Monoclinic Fr2Na3I2Cl3 from first principles

Fr2Na3I2Cl3 was built from Fr2Na3I5 (C2/m; itself a constructed crystal) by replacing 60% of the I by Cl in an ordered pattern.

Structure relaxed by PBEsol in our DFT code. Relaxed separately: the hybrid HSE06 (our DFT code) and the machine-learned potential PET-MAD-S 1.6.

Computing times, on virtual CPUs of a shared AMD EPYC server
Method | k-points | One run
PBEsol (our DFT code) | 6×6×6 | 4.5 min on 1 CPU
HLE17 (VASP) | 6×6×6 | not given
r2SCAN (our DFT code) | 6×6×6 | 1.7 min on 2 CPUs
HISS (our DFT code) | 4×4×4 | 1.8 min on 6 CPUs
HSE06 (our DFT code) | 4×4×4 | 90 s on 6 CPUs
PET-MAD-S 1.6 | n/a | under 1 s on 1 CPU
One run is the wall time to compute the 10-atom cell from scratch, at fixed geometry with those k-points, plus any analysis of its bands, orbitals and charges, which differs between methods. Semilocal runs correct the energies, forces and stresses of HISS (our DFT code) and HSE06 (our DFT code) for a coarse k-mesh, and a single run's time leaves them out.

Spin-orbit coupling is left out of the properties listed below, though the crystal holds I. The formation energy's elemental references include the I2 molecule. The HSE06 k-mesh is coarse, which can put its gap about 0.05 eV off.

The crystal is monoclinic (Cm). Its primitive cell in POSCAR format:
Fr2Na3I2Cl3
1.0
0 -4.6822 0
-8.0168 2.3411 -0.3789
-2.0042 2.3411 -9.5808
Na Cl I Fr
3 3 2 2
Direct
0.0177 0.0231 0.0123
0.6019 0.8471 0.3566
0.4309 0.1911 0.6706
0.5023 0.5044 0.5003
0.1604 0.0303 0.2904
0.5891 0.2528 0.9254
0.8127 0.9684 0.657
0.406 0.7398 0.0721
0.8179 0.3712 0.2647
0.1612 0.5718 0.7506

Property | PBEsol | HSE06 | PET-MAD-S 1.6
Band gap (eV) | 3.47 | 4.52 | n/a
Formation energy (eV/atom) | −1.692 | −1.768 | −1.910
Volume per atom (Å³) | 35.61 | 37.73 | 36.82
Bulk modulus (GPa) | n/a | n/a | 15
Harmonic-mean electron mass (m_e) | n/a | 0.348 | n/a
Shear modulus (GPa) | n/a | n/a | 5

In PBEsol the gap is direct; the valence edge is mainly I p.

At 0 K, PBEsol finds no imaginary vibration at the zone centre. Its PBEsol energy of mixing from Fr2Na3I5 and Fr2Na3Cl5 in the C2/m structure is +15 meV/atom.